Relaxed crystal structures

K2PtS2 (Immm), relaxed in HSE06:
{"group": "Immm", "cell": {"a": 3.611, "b": 7.137, "c": 9.472}, "sites": [["K", "4j", 0.5, 0, 0.3076], ["Pt", "2a", 0, 0, 0], ["S", "4h", 0.5, 0.214, 0]]}

K2PdTe2 (Immm), relaxed in HSE06:
{"group": "Immm", "cell": {"a": 4.015, "b": 7.943, "c": 10.347}, "sites": [["K", "4j", 0.5, 0, 0.2995], ["Pd", "2a", 0, 0, 0], ["Te", "4h", 0.5, 0.2186, 0]]}

Na2PdTe2 (Immm), relaxed in HSE06:
{"group": "Immm", "cell": {"a": 3.914, "b": 7.547, "c": 9.306}, "sites": [["Na", "4j", 0.5, 0, 0.2901], ["Pd", "2a", 0, 0, 0], ["Te", "4h", 0.5, 0.2352, 0]]}

Rb2PdPo2 (Immm), relaxed in HSE06:
{"group": "Immm", "cell": {"a": 4.155, "b": 8.32, "c": 11.082}, "sites": [["Rb", "4j", 0.5, 0, 0.2968], ["Pd", "2a", 0, 0, 0], ["Po", "4h", 0.5, 0.2162, 0]]}

Na2PdTe2 (Cmc21), relaxed in HSE06:
{"group": "Cmc2_1", "cell": {"a": 3.957, "b": 11.487, "c": 12.13}, "sites": [["Na", "4a", 0, 0.4394, 0.132], ["Na", "4a", 0, 0.1758, 0.3646], ["Pd", "4a", 0, 0.1359, 0.0143], ["Te", "4a", 0, 0.7211, 0.1344], ["Te", "4a", 0, 0.5507, 0.8945]]}
